Relaxed structures from a DFT study of N on O's site in amorphous In-Ga-Zn oxide (In:Ga:Zn = 1:2:1)

They can include metastable forms and reference structures, such as a clean host or a free molecule. Learned potentials proposed many of the starting structures, and made any amorphous part.

A periodic cell (Ga36In18NO98Zn18, charge +1), relaxed in r2SCAN:
171
Lattice="12.8074 0 0 0 12.8074 0 0 0 12.8074" pbc="T T T"
Zn 2.501 9.643 0.001
Ga 12.544 8.198 0.114
O 4.142 8.52 0.249
O 8.641 2.672 0.265
Ga 1.711 5.455 0.299
O 10.17 12.664 0.379
Zn 5.951 9.535 0.471
O 11.415 9.616 0.595
O 5.554 11.445 0.643
Ga 8.354 12.227 0.58
O 7.053 6.512 0.69
O 8.403 10.35 0.738
O 2.623 1.797 0.814
O 0.326 12.458 0.817
In 4.837 6.432 0.859
Ga 11.385 5.165 0.985
O 5.662 1.738 1.201
O 11.491 7.022 1.195
O 1.117 9.063 1.337
Zn 11.584 0.719 1.537
O 0.351 4.853 1.513
Ga 1.972 0.288 1.628
In 4.116 3.086 1.631
O 2.803 6.313 1.572
O 9.801 4.875 1.939
Ga 9.219 3.105 1.956
Zn 8.32 6.189 2.022
In 12.511 10.614 2.035
O 5.292 4.752 2.078
O 7.853 0.063 2.209
O 6.497 8.895 2.235
O 10.84 2.322 2.405
Ga 8.225 9.44 2.372
In 5.691 12.644 2.383
O 3.474 12.56 2.597
O 9.142 7.848 2.716
In 2.444 7.992 2.683
Ga 10.966 7.723 2.828
O 0.767 1.085 2.972
O 11.233 12.163 2.951
O 7.998 2.865 3.255
Zn 0.514 5.493 3.35
O 3.352 9.711 3.335
Zn 9.339 12.419 3.385
O 3.214 2.833 3.521
O 11.622 9.292 3.516
O 0.987 11.351 3.642
Ga 5.572 5.493 3.699
O 4.573 7.124 3.659
O 8.998 10.466 3.76
Ga 1.459 2.478 3.946
O 7.422 5.729 3.853
Ga 2.81 11.384 3.873
In 5.265 9.135 3.96
O 6.229 11.05 3.966
Ga 11.377 2.883 4.115
O 11.728 6.536 4.057
O 0.187 3.768 4.159
Ga 12.555 12.659 4.193
O 5.781 0.977 4.328
O 1.682 6.774 4.365
Ga 7.49 1.64 4.547
Zn 8.299 4.19 4.676
O 10.215 4.082 4.984
Ga 10.728 10.01 4.974
O 8.875 0.533 5.053
O 11.786 1.344 5.054
O 4.691 4.777 5.143
Zn 3.413 6.249 5.121
In 3.998 1.826 5.218
Zn 7.92 7.037 5.166
Ga 7.758 10.398 5.201
O 6.952 8.676 5.263
O 3.638 12.325 5.285
Ga 10.836 5.732 5.476
Zn 5.514 12.035 5.491
O 1.871 1.81 5.625
O 11.701 11.509 5.635
O 7.189 3.03 5.827
O 9.612 6.983 6.029
In 0.404 7.54 5.983
O 1.467 9.358 5.962
O 4.475 9.531 6.111
O 9.301 9.908 6.199
O 11.649 8.922 6.38
O 6.98 11.443 6.527
In 10.512 0.555 6.566
O 12.255 5.749 6.637
O 6.8 6.213 6.825
Ga 0.137 10.489 6.798
O 1.339 11.932 6.812
O 3.855 7.092 6.865
Ga 1.014 0.921 6.989
In 5.642 4.346 6.977
Ga 2.919 8.785 6.99
Zn 3.222 11.543 7.004
O 4.501 2.54 7.077
In 5.89 8.166 7.084
Ga 9.824 8.464 7.24
O 9.681 2.272 7.605
Zn 7.733 2.4 7.572
O 12.192 0.917 7.817
O 1.881 4.765 7.9
O 1.546 7.514 7.971
Ga 7.804 12.031 8.013
Ga 0.115 4.994 8.141
O 9.607 12.246 8.121
Zn 3.033 3.247 8.197
O 7.999 8.114 8.181
O 4.619 12.208 8.249
Ga 7.95 6.139 8.337
Ga 3.037 6.197 8.332
O 1.926 1.618 8.446
O 7.256 4.124 8.421
O 3.044 10.057 8.36
O 9.76 5.722 8.547
Zn 10.159 3.841 8.576
O 4.455 4.947 8.661
O 0.07 10.201 8.696
O 7.4 0.901 8.798
O 10.358 8.746 8.983
O 5.354 8.784 8.964
O 12.137 3.548 9.141
Ga 4.992 10.603 9.131
Zn 9.451 1.119 9.248
O 6.979 11.067 9.425
In 3.538 0.733 9.471
Zn 12.798 1.528 9.507
Ga 1.716 10.514 9.559
O 12.45 6.014 9.693
In 8.067 9.328 9.989
Ga 11.502 9.941 9.986
O 3.067 6.752 10.121
O 3.506 2.803 10.2
O 9.073 3.159 10.201
O 7.556 5.958 10.227
In 10.467 6.924 10.213
In 1.088 7.521 10.229
O 2.044 12.183 10.171
Ga 7.517 4.1 10.27
Zn 6.593 0.078 10.397
O 10.606 1.156 10.804
Ga 12.41 4.455 10.786
In 4.476 4.599 10.794
O 9.837 10.68 10.806
In 4.471 8.23 10.882
O 4.435 10.442 10.883
O 11.962 8.396 11.016
O 1.871 9.324 10.953
O 4.827 0.43 11.092
O 12.299 11.449 11.06
O 0.618 1.372 11.316
O 6.303 3.355 11.415
O 9.021 7.956 11.411
O 6.574 8.742 11.499
Ga 10.702 12.231 11.504
O 1.195 4.378 11.561
O 5.286 6.332 11.598
Ga 9.945 2.679 11.734
O 10.091 5.402 11.709
In 2.208 2.618 11.816
Ga 7.282 7.007 11.766
Ga 0.991 12.368 11.756
O 7.577 0.428 12.018
N 11.031 4.301 12.072
Ga 4.325 11.814 12.139
O 0.916 6.918 12.27
Zn 9.77 9.43 12.489
Ga 6.851 2.047 12.667
O 3.432 4.333 12.743
O 2.569 11.702 12.805

A periodic cell (Ga36In18NO98Zn18, charge +1), relaxed in HSE06:
171
Lattice="12.8074 0 0 0 12.8074 0 0 0 12.8074" pbc="T T T"
Ga 12.549 8.203 0.112
O 4.145 8.499 0.226
O 8.654 2.671 0.261
Ga 1.701 5.468 0.307
O 10.167 12.657 0.369
Zn 5.928 9.522 0.484
O 11.431 9.622 0.593
O 5.539 11.438 0.647
Ga 8.358 12.222 0.58
O 7.035 6.495 0.678
O 8.412 10.35 0.739
O 2.626 1.801 0.82
In 4.819 6.403 0.827
O 0.334 12.455 0.818
Ga 11.382 5.177 0.978
O 5.665 1.748 1.202
O 11.49 7.03 1.188
O 1.124 9.054 1.348
Zn 11.576 0.706 1.534
O 0.342 4.876 1.517
Ga 1.975 0.288 1.622
In 4.119 3.082 1.64
O 2.803 6.333 1.56
Ga 9.231 3.113 1.948
O 9.792 4.883 1.916
Zn 8.303 6.204 2.026
In 12.518 10.608 2.036
O 5.261 4.767 2.092
O 7.844 0.047 2.205
O 6.498 8.9 2.245
O 10.848 2.331 2.395
Ga 8.222 9.449 2.369
In 5.691 12.642 2.373
O 3.477 12.548 2.583
O 9.145 7.86 2.682
In 2.444 7.989 2.694
Ga 10.961 7.729 2.817
O 11.233 12.154 2.947
O 0.777 1.076 2.973
O 8.01 2.862 3.243
O 3.351 9.702 3.346
Zn 0.503 5.491 3.366
Zn 9.329 12.412 3.397
O 3.225 2.815 3.526
O 11.605 9.298 3.506
O 0.993 11.351 3.633
Ga 5.561 5.514 3.704
O 4.564 7.139 3.683
O 8.982 10.464 3.767
Ga 1.468 2.461 3.949
O 7.412 5.74 3.866
Ga 2.816 11.383 3.862
O 11.713 6.541 4.049
In 5.262 9.14 3.961
O 6.223 11.041 3.961
Ga 11.385 2.881 4.106
O 0.2 3.751 4.149
Ga 12.552 12.653 4.179
O 5.787 0.983 4.32
O 1.675 6.785 4.37
Ga 7.493 1.651 4.541
Zn 8.303 4.189 4.659
O 8.883 0.557 5.049
O 11.778 1.336 5.034
O 10.225 4.091 4.961
Ga 10.74 10.007 4.98
Zn 3.413 6.268 5.141
In 3.999 1.813 5.218
O 4.702 4.806 5.158
Zn 7.892 7.03 5.21
Ga 7.756 10.382 5.209
O 6.926 8.677 5.285
O 3.651 12.318 5.274
Ga 10.836 5.737 5.471
Zn 5.538 12.055 5.467
O 1.88 1.783 5.617
O 11.717 11.503 5.633
O 7.196 3.034 5.82
O 9.603 6.968 6.041
In 0.401 7.541 5.991
O 1.463 9.349 5.98
O 4.444 9.528 6.136
O 9.305 9.887 6.187
O 11.65 8.914 6.37
O 6.996 11.454 6.518
In 10.524 0.58 6.562
O 12.256 5.749 6.63
Ga 0.144 10.491 6.798
O 1.368 11.912 6.841
O 6.78 6.231 6.861
O 3.849 7.089 6.897
Ga 1.042 0.896 6.99
In 5.636 4.356 6.986
Ga 2.893 8.764 7.024
Zn 3.256 11.478 6.978
O 4.499 2.562 7.051
In 5.862 8.175 7.092
Ga 9.83 8.459 7.24
O 9.694 2.286 7.605
Zn 7.749 2.413 7.567
O 12.214 0.933 7.795
O 1.885 4.765 7.922
O 1.523 7.497 7.961
Ga 7.811 12.034 8.009
Ga 0.125 5.021 8.144
O 9.61 12.265 8.092
Zn 3.045 3.244 8.211
O 8.009 8.122 8.194
O 4.603 12.189 8.261
O 1.947 1.61 8.44
O 7.245 4.127 8.416
Ga 3.038 6.188 8.356
Ga 7.948 6.16 8.352
O 3.037 10.026 8.392
Zn 10.173 3.851 8.59
O 9.751 5.731 8.563
O 4.443 4.925 8.694
O 0.057 10.21 8.691
O 7.41 0.9 8.791
O 10.379 8.736 8.972
O 5.384 8.796 8.971
O 12.151 3.574 9.147
Ga 4.984 10.6 9.148
Zn 9.46 1.123 9.235
O 6.992 11.066 9.422
In 3.526 0.707 9.48
Zn 0.028 1.554 9.485
Ga 1.698 10.522 9.556
O 12.461 6.029 9.697
In 8.046 9.321 9.989
Ga 11.5 9.94 9.985
O 3.059 6.83 10.1
O 3.5 2.773 10.227
O 9.075 3.169 10.195
O 7.544 5.954 10.231
In 10.469 6.939 10.207
In 1.083 7.544 10.232
O 2.037 12.182 10.172
Ga 7.523 4.102 10.258
Zn 6.605 0.08 10.394
O 10.585 1.163 10.813
In 4.508 4.535 10.815
Ga 12.42 4.479 10.79
O 9.84 10.683 10.796
In 4.502 8.211 10.877
O 4.425 10.415 10.893
O 11.945 8.394 11.019
O 1.786 9.359 10.97
O 4.828 0.395 11.073
O 12.293 11.462 11.053
O 0.63 1.371 11.307
O 6.323 3.34 11.406
O 9.015 7.965 11.393
O 6.575 8.723 11.501
Ga 10.7 12.237 11.495
O 1.19 4.372 11.59
O 5.267 6.299 11.584
Ga 9.948 2.698 11.724
O 10.1 5.406 11.678
In 2.198 2.619 11.834
Ga 7.294 7.001 11.768
Ga 0.986 12.366 11.756
O 7.565 0.424 12.031
N 11.022 4.332 12.055
Ga 4.319 11.8 12.137
O 0.913 6.922 12.263
Zn 9.781 9.441 12.48
Ga 6.865 2.045 12.677
O 3.44 4.324 12.751
Zn 2.497 9.629 12.794
O 2.567 11.703 12.796

A periodic cell (Ga36In18NO98Zn18, net moment 1 μB), relaxed in r2SCAN:
171
Lattice="12.8074 0 0 0 12.8074 0 0 0 12.8074" pbc="T T T"
O 10.031 0.095 0.117
Ga 12.554 8.369 0.128
O 4.149 8.507 0.221
O 8.518 2.638 0.341
Ga 1.602 5.523 0.328
Zn 5.957 9.516 0.415
O 11.434 9.861 0.47
Ga 8.292 12.242 0.511
O 5.596 11.446 0.64
O 2.613 1.851 0.736
O 6.986 6.593 0.711
O 8.491 10.378 0.699
O 0.373 12.554 0.729
In 4.735 6.409 0.819
Ga 11.25 5.495 0.882
O 5.568 1.706 1.2
O 11.366 7.321 1.22
Zn 11.866 1.257 1.334
O 1.096 9.197 1.361
O 0.15 5.054 1.497
Ga 1.988 0.352 1.584
In 4.086 3.119 1.608
O 2.719 6.314 1.642
O 9.72 4.994 1.808
Ga 9.159 3.206 1.96
O 5.28 4.775 2.048
Zn 8.238 6.253 2.031
In 12.461 10.801 1.974
O 7.823 0.052 2.151
O 6.551 8.973 2.192
Ga 8.249 9.568 2.363
In 5.666 12.643 2.433
O 10.699 2.394 2.546
O 3.427 12.595 2.611
In 2.369 8.037 2.702
O 0.713 1.242 2.837
O 11.239 12.402 2.756
Ga 10.947 7.822 2.936
O 9.085 7.916 2.91
O 7.926 3.007 3.27
Zn 9.39 12.605 3.282
Zn 0.439 5.574 3.357
O 3.324 9.735 3.358
O 3.204 2.872 3.495
O 11.566 9.444 3.467
O 4.564 7.145 3.581
O 0.937 11.484 3.602
Ga 5.588 5.525 3.67
O 8.99 10.614 3.735
Ga 1.446 2.56 3.906
O 7.425 5.807 3.859
In 5.276 9.111 3.878
Ga 2.748 11.409 3.878
O 6.148 11.061 3.992
O 0.17 3.841 4.147
O 11.676 6.596 4.11
Ga 12.489 12.793 4.09
O 5.75 1.062 4.218
Ga 11.337 2.98 4.161
O 1.65 6.812 4.393
Ga 7.431 1.71 4.511
Zn 8.27 4.275 4.743
Zn 8.212 7.323 4.788
O 8.873 0.646 4.976
O 10.187 4.155 5.043
Ga 10.706 10.085 4.973
O 11.813 1.429 5.059
O 4.71 4.832 5.112
Zn 3.408 6.266 5.073
Ga 7.734 10.461 5.141
In 4.001 1.753 5.168
O 6.969 8.691 5.211
O 3.574 12.299 5.322
O 1.851 1.788 5.528
Ga 10.871 5.755 5.587
O 11.646 11.592 5.564
Zn 5.25 11.505 5.722
O 7.177 3.063 5.848
O 1.501 9.401 5.931
O 9.59 6.971 6.075
In 0.453 7.54 6.121
O 4.587 9.548 6.079
O 9.265 9.843 6.138
O 11.67 8.971 6.347
In 10.478 0.609 6.504
O 6.976 11.455 6.487
O 12.299 5.713 6.712
Ga 0.124 10.506 6.732
O 3.9 7.121 6.797
O 1.203 12.015 6.784
Ga 0.946 1.028 6.941
O 6.82 6.122 6.939
Ga 2.993 8.847 6.943
O 4.488 2.562 7.001
In 5.652 4.335 6.955
In 5.98 8.067 7.054
Ga 9.795 8.449 7.248
Zn 3.038 11.8 7.152
O 9.639 2.275 7.63
Zn 7.697 2.384 7.572
O 12.142 1.101 7.761
O 1.677 7.599 7.939
O 1.832 4.766 7.961
Ga 7.8 11.977 7.979
O 9.598 12.184 7.978
Zn 3.023 3.256 8.133
O 7.999 8.064 8.223
O 4.631 12.24 8.248
O 2.035 1.567 8.318
Ga 0.069 4.964 8.342
Ga 3.034 6.21 8.275
O 3.06 10.146 8.286
Ga 7.965 6.033 8.419
O 7.264 4.034 8.541
O 4.442 4.951 8.596
O 0.091 10.173 8.646
O 9.768 5.622 8.664
O 7.394 0.847 8.763
Zn 10.141 3.73 8.772
O 5.279 8.759 8.887
O 10.38 8.674 8.972
Ga 4.985 10.592 9.083
Zn 9.404 1.022 9.17
O 12.047 3.571 9.428
O 6.996 11.018 9.394
In 3.519 0.769 9.516
Ga 1.725 10.454 9.53
Zn 12.522 1.47 9.563
O 12.463 6.232 9.553
Ga 11.545 9.855 9.926
In 8.133 9.284 9.988
O 3.092 6.665 10.113
O 2.108 12.112 10.141
O 3.463 2.856 10.184
Zn 6.562 0.057 10.344
O 7.663 5.826 10.346
In 10.579 6.831 10.28
In 1.121 7.43 10.304
O 9.138 2.967 10.449
Ga 7.591 3.952 10.378
O 10.7 0.84 10.522
In 4.47 4.643 10.729
In 4.452 8.235 10.832
O 9.874 10.573 10.757
O 2.02 9.244 10.881
O 4.519 10.443 10.866
O 12.41 11.345 11.041
O 4.831 0.444 11.095
O 11.989 8.421 11.062
O 0.733 1.337 11.176
Ga 12.068 3.979 11.312
O 6.236 3.349 11.445
O 9.077 7.847 11.445
O 6.621 8.726 11.453
Ga 10.787 12.049 11.479
O 0.992 4.456 11.644
O 5.302 6.354 11.566
Ga 1.06 12.362 11.708
In 2.134 2.752 11.777
Ga 7.256 6.971 11.764
Ga 9.831 1.946 11.935
O 10.961 5.359 11.865
O 7.544 0.479 11.952
Ga 4.362 11.806 12.13
O 1.006 7.103 12.387
Zn 9.799 9.337 12.471
N 11.526 2.593 12.564
Ga 6.763 2.051 12.7
O 3.384 4.44 12.716
Zn 2.504 9.631 12.792
O 2.614 11.676 12.782

A periodic cell (Ga36In18NO98Zn18, net moment 1 μB), relaxed in HSE06:
171
Lattice="12.8074 0 0 0 12.8074 0 0 0 12.8074" pbc="T T T"
O 10.019 0.091 0.083
Ga 12.556 8.373 0.132
O 4.149 8.482 0.196
O 8.525 2.621 0.344
Ga 1.59 5.533 0.339
Zn 5.93 9.502 0.425
O 11.449 9.864 0.475
Ga 8.295 12.236 0.506
O 5.575 11.437 0.646
O 2.617 1.86 0.746
O 6.968 6.582 0.701
O 8.502 10.376 0.7
O 0.384 12.555 0.734
In 4.718 6.378 0.785
Ga 11.242 5.512 0.879
O 5.572 1.713 1.205
O 11.355 7.333 1.218
Zn 11.887 1.269 1.346
O 1.102 9.188 1.37
O 0.138 5.079 1.503
Ga 1.993 0.355 1.583
In 4.093 3.115 1.619
O 2.72 6.332 1.628
O 9.705 4.998 1.779
Ga 9.169 3.209 1.952
Zn 8.221 6.257 2.029
In 12.464 10.803 1.974
O 7.818 0.032 2.143
O 5.254 4.788 2.06
O 6.55 8.977 2.197
Ga 8.243 9.577 2.361
In 5.668 12.64 2.429
O 10.718 2.423 2.536
O 3.428 12.581 2.601
In 2.373 8.037 2.706
O 0.719 1.241 2.838
O 11.238 12.4 2.752
Ga 10.94 7.831 2.931
O 9.08 7.922 2.905
O 7.944 3.001 3.266
Zn 9.381 12.593 3.293
Zn 0.429 5.575 3.373
O 3.324 9.726 3.367
O 3.212 2.853 3.499
O 11.547 9.453 3.461
O 4.559 7.159 3.6
O 0.938 11.488 3.594
Ga 5.58 5.543 3.672
O 8.974 10.61 3.74
Ga 1.456 2.548 3.913
O 7.419 5.81 3.862
In 5.277 9.112 3.878
Ga 2.75 11.405 3.871
O 6.143 11.051 3.99
O 0.185 3.832 4.144
O 11.661 6.601 4.099
Ga 12.483 12.788 4.083
O 5.753 1.062 4.21
Ga 11.347 2.985 4.159
O 1.646 6.83 4.392
Ga 7.429 1.717 4.509
Zn 8.277 4.271 4.733
Zn 8.217 7.335 4.775
O 8.877 0.665 4.974
O 11.806 1.426 5.045
O 10.2 4.168 5.032
Ga 10.72 10.082 4.986
O 4.719 4.86 5.121
Zn 3.413 6.29 5.087
Ga 7.734 10.448 5.146
In 4.006 1.742 5.167
O 6.96 8.687 5.221
O 3.578 12.289 5.318
O 1.858 1.768 5.525
Ga 10.874 5.767 5.583
O 11.653 11.592 5.564
Zn 5.255 11.485 5.716
O 7.177 3.069 5.843
O 1.507 9.405 5.945
O 9.585 6.967 6.076
In 0.46 7.552 6.127
O 4.585 9.539 6.09
O 9.271 9.822 6.127
O 11.684 8.972 6.337
In 10.485 0.631 6.501
O 6.986 11.455 6.48
O 12.297 5.732 6.713
Ga 0.128 10.508 6.734
O 3.901 7.123 6.821
O 1.202 12.014 6.808
Ga 0.96 1.025 6.949
O 4.489 2.586 6.971
In 5.646 4.346 6.958
O 6.799 6.132 6.985
Ga 2.99 8.841 6.957
In 5.973 8.069 7.06
Zn 3.04 11.782 7.146
Ga 9.785 8.439 7.254
O 9.643 2.288 7.629
Zn 7.702 2.396 7.57
O 12.153 1.127 7.751
O 1.67 7.591 7.923
O 9.593 12.202 7.949
O 1.833 4.77 7.972
Ga 7.799 11.978 7.975
Zn 3.035 3.258 8.141
O 8.006 8.068 8.238
O 2.066 1.563 8.306
Ga 0.076 4.988 8.343
Ga 3.033 6.21 8.288
O 3.054 10.134 8.3
O 4.619 12.229 8.258
Ga 7.961 6.04 8.441
O 7.258 4.032 8.547
O 4.429 4.933 8.617
O 0.081 10.181 8.644
O 9.759 5.627 8.687
O 7.396 0.844 8.755
Zn 10.146 3.734 8.788
O 5.295 8.768 8.885
O 10.402 8.657 8.959
Ga 4.974 10.589 9.091
Zn 9.404 1.023 9.152
O 12.056 3.593 9.434
O 7.006 11.014 9.39
In 3.505 0.753 9.526
Ga 1.71 10.459 9.527
Zn 12.517 1.483 9.566
O 12.475 6.244 9.564
Ga 11.545 9.845 9.922
In 8.119 9.281 9.993
O 3.089 6.719 10.1
O 2.102 12.109 10.138
O 3.465 2.836 10.205
Zn 6.563 0.056 10.337
In 10.586 6.84 10.279
In 1.123 7.442 10.314
Ga 7.598 3.945 10.376
O 7.658 5.815 10.356
O 10.699 0.843 10.508
O 9.139 2.963 10.454
In 4.495 4.598 10.738
O 9.877 10.569 10.739
In 4.482 8.218 10.823
O 1.952 9.267 10.891
O 4.509 10.418 10.869
O 12.405 11.353 11.037
O 4.824 0.414 11.08
O 11.97 8.421 11.072
O 0.756 1.337 11.168
Ga 12.077 3.992 11.315
O 6.25 3.333 11.442
O 9.073 7.852 11.429
O 6.621 8.71 11.448
O 5.294 6.328 11.549
Ga 10.783 12.051 11.452
O 0.999 4.441 11.678
Ga 1.059 12.361 11.707
In 2.139 2.747 11.791
Ga 7.26 6.964 11.765
Ga 9.835 1.938 11.932
O 10.973 5.368 11.863
O 7.523 0.467 11.961
Ga 4.356 11.79 12.125
O 0.994 7.101 12.384
Zn 9.814 9.346 12.459
N 11.525 2.594 12.555
Ga 6.771 2.042 12.708
O 3.403 4.435 12.72
Zn 2.501 9.62 12.779
O 2.611 11.673 12.771

A periodic cell (Ga36In18NO98Zn18, charge -1), relaxed in r2SCAN:
171
Lattice="12.8074 0 0 0 12.8074 0 0 0 12.8074" pbc="T T T"
O 10.033 0.184 0.114
Ga 12.495 8.207 0.175
O 4.151 8.527 0.218
Ga 1.652 5.503 0.326
O 8.474 2.626 0.361
Zn 5.955 9.544 0.409
Ga 8.326 12.303 0.523
O 11.36 9.658 0.603
O 2.587 1.853 0.747
O 7.028 6.595 0.706
O 8.486 10.43 0.697
O 5.522 11.441 0.669
O 0.33 12.595 0.729
Ga 11.296 5.055 0.812
In 4.779 6.448 0.844
O 5.544 1.713 1.206
O 11.462 7.036 1.25
Zn 12.031 1.587 1.256
O 1.071 9.172 1.362
O 0.289 4.924 1.505
Ga 1.96 0.341 1.585
In 4.069 3.128 1.614
O 2.774 6.335 1.629
O 9.739 4.897 1.862
Ga 9.143 3.128 1.992
O 5.298 4.771 2.037
Zn 8.316 6.203 1.988
In 12.431 10.778 1.953
O 7.818 0.072 2.17
O 6.569 8.983 2.175
Ga 8.278 9.562 2.338
In 5.659 12.655 2.429
O 10.637 2.26 2.644
O 3.409 12.618 2.621
In 2.357 8.041 2.687
O 0.658 1.284 2.804
O 11.202 12.255 2.842
Ga 10.99 7.75 2.859
O 9.118 7.9 2.858
O 7.895 2.977 3.3
Zn 0.42 5.553 3.329
Zn 9.388 12.623 3.296
O 3.33 9.731 3.358
O 3.175 2.89 3.501
O 11.604 9.363 3.474
O 4.612 7.144 3.566
O 0.947 11.516 3.561
Ga 5.628 5.521 3.656
O 8.993 10.59 3.73
O 7.462 5.804 3.842
Ga 1.416 2.571 3.9
In 5.294 9.116 3.862
Ga 2.748 11.405 3.874
O 6.157 11.067 3.994
O 11.697 6.582 4.13
Ga 12.46 12.776 4.074
O 5.736 1.048 4.238
Ga 11.302 2.943 4.21
O 0.123 3.828 4.172
O 1.67 6.795 4.366
Ga 7.419 1.689 4.546
Zn 8.262 4.266 4.745
Zn 8.251 7.345 4.733
Ga 10.72 10.064 4.935
O 8.858 0.619 5.02
Zn 3.435 6.263 5.039
O 11.818 1.392 5.097
O 10.168 4.135 5.088
O 4.737 4.826 5.09
Ga 7.75 10.462 5.144
In 3.977 1.75 5.158
O 6.989 8.69 5.198
O 3.575 12.289 5.322
O 1.829 1.751 5.5
Ga 10.864 5.749 5.584
O 11.658 11.553 5.593
Zn 5.261 11.508 5.715
O 7.177 3.052 5.871
O 1.493 9.407 5.907
O 9.591 6.981 6.062
In 0.451 7.529 6.069
O 4.595 9.548 6.064
O 9.287 9.859 6.133
O 11.67 8.944 6.364
In 10.476 0.582 6.545
O 6.984 11.45 6.501
O 12.311 5.698 6.681
Ga 0.115 10.492 6.744
O 3.932 7.115 6.766
O 1.206 11.998 6.809
Ga 0.932 1.01 6.931
In 5.655 4.332 6.949
O 6.82 6.118 6.937
Ga 2.992 8.838 6.911
O 4.472 2.571 6.981
In 5.991 8.069 7.04
Zn 3.045 11.796 7.149
Ga 9.821 8.462 7.241
Zn 7.712 2.392 7.595
O 9.649 2.275 7.663
O 12.144 1.078 7.782
O 1.851 4.772 7.931
O 1.706 7.598 7.878
Ga 7.794 12.001 7.996
O 9.592 12.207 8.049
Zn 3.029 3.259 8.14
Ga 3.05 6.217 8.247
O 8.001 8.074 8.204
O 2.023 1.576 8.301
Ga 0.089 4.988 8.31
O 3.068 10.134 8.265
O 4.618 12.25 8.261
Ga 7.965 6.047 8.412
O 7.267 4.04 8.549
O 4.454 4.954 8.59
O 9.768 5.651 8.643
O 0.084 10.172 8.668
O 7.388 0.863 8.797
Zn 10.145 3.761 8.776
O 5.29 8.76 8.881
O 10.356 8.731 8.986
Ga 4.983 10.591 9.076
Zn 9.396 1.067 9.241
O 12.069 3.602 9.388
O 6.983 11.027 9.394
In 3.472 0.763 9.53
O 12.472 6.309 9.457
Ga 1.737 10.431 9.514
Zn 12.55 1.516 9.564
In 8.129 9.3 9.967
Ga 11.546 9.881 9.973
O 3.104 6.665 10.088
O 2.08 12.088 10.139
O 3.463 2.862 10.175
O 7.647 5.849 10.337
In 10.589 6.87 10.259
In 1.129 7.409 10.322
Zn 6.517 0.054 10.356
Ga 7.585 3.974 10.388
O 9.153 3.028 10.474
O 10.746 0.969 10.566
In 4.464 4.656 10.727
In 4.446 8.244 10.832
O 9.87 10.634 10.778
O 2.055 9.219 10.855
O 4.514 10.455 10.858
O 4.779 0.445 11.109
O 12.004 8.426 11.082
O 12.368 11.351 11.106
O 0.774 1.337 11.163
Ga 12.096 4.034 11.27
O 6.225 3.352 11.438
O 9.058 7.89 11.413
O 6.607 8.744 11.45
Ga 10.764 12.15 11.466
O 1.042 4.5 11.558
O 5.298 6.363 11.582
Ga 1.042 12.365 11.717
In 2.134 2.767 11.78
O 11.033 5.478 11.779
Ga 7.263 6.997 11.758
O 7.461 0.444 11.979
Ga 9.94 2.14 12.014
Ga 4.32 11.797 12.137
O 1.074 7.102 12.397
Zn 9.768 9.383 12.446
Ga 6.741 2.046 12.697
O 3.384 4.421 12.718
N 11.435 3.026 12.782
Zn 2.457 9.588 12.785
O 2.57 11.654 12.788
